Relaxed structures from a DFT study of the gas-phase ligand exchange PtF6 + AlH3 → PtHF5 + AlH2F

They can include metastable forms and fragments. Learned potentials proposed many of the starting structures.

A free molecule (5 F, 1 H and 1 Pt atoms, triplet), relaxed in ωB97X-D3(BJ):
7
pbc="F F F"
Pt 0.012 0.018 0.067
F 1.377 1.169 -0.461
F 0.772 -0.061 1.737
F -1.318 -1.144 0.658
F -0.87 0.263 -1.548
F 0.899 -1.47 -0.881
H -0.873 1.224 0.428

A free molecule (5 F, 1 H and 1 Pt atoms, singlet), relaxed in ωB97X-D3(BJ):
7
pbc="F F F"
Pt -0.094 0.14 0.064
F 1.269 1.275 -0.52
F 0.79 -0.083 1.695
F -1.413 -1.061 0.616
F -0.927 0.287 -1.602
F 1.252 -1.857 -0.854
H -0.876 1.299 0.601

The products' complex (1 Al, 6 F, 3 H and 1 Pt atoms, triplet), relaxed in ωB97X-D3(BJ):
11
pbc="F F F"
Pt -1.002 0.894 -0.517
F -0.07 -0.792 -0.915
F 0.268 1.75 -1.567
F -2.181 -0.118 0.506
F 0.543 0.575 1.051
F 2.619 -0.781 -0.407
F -1.802 2.481 -0.027
Al 1.236 -0.923 0.48
H -1.964 0.875 -1.678
H 1.683 -1.591 2.031
H 0.67 -2.372 1.042

The reactants' complex (1 Al, 6 F, 3 H and 1 Pt atoms, triplet), relaxed in ωB97X-D3(BJ):
11
pbc="F F F"
Pt -0.957 -0.562 -0.776
F 0.739 -1.003 0.13
F -0.303 1.2 -0.033
F -1.787 -0.905 0.844
F -2.506 0.029 -1.558
F 0.05 -0.278 -2.303
F -1.395 -2.277 -1.374
Al 1.294 0.714 0.736
H 1.021 1.732 2.105
H 1.296 0.271 2.347
H 2.548 1.081 -0.118
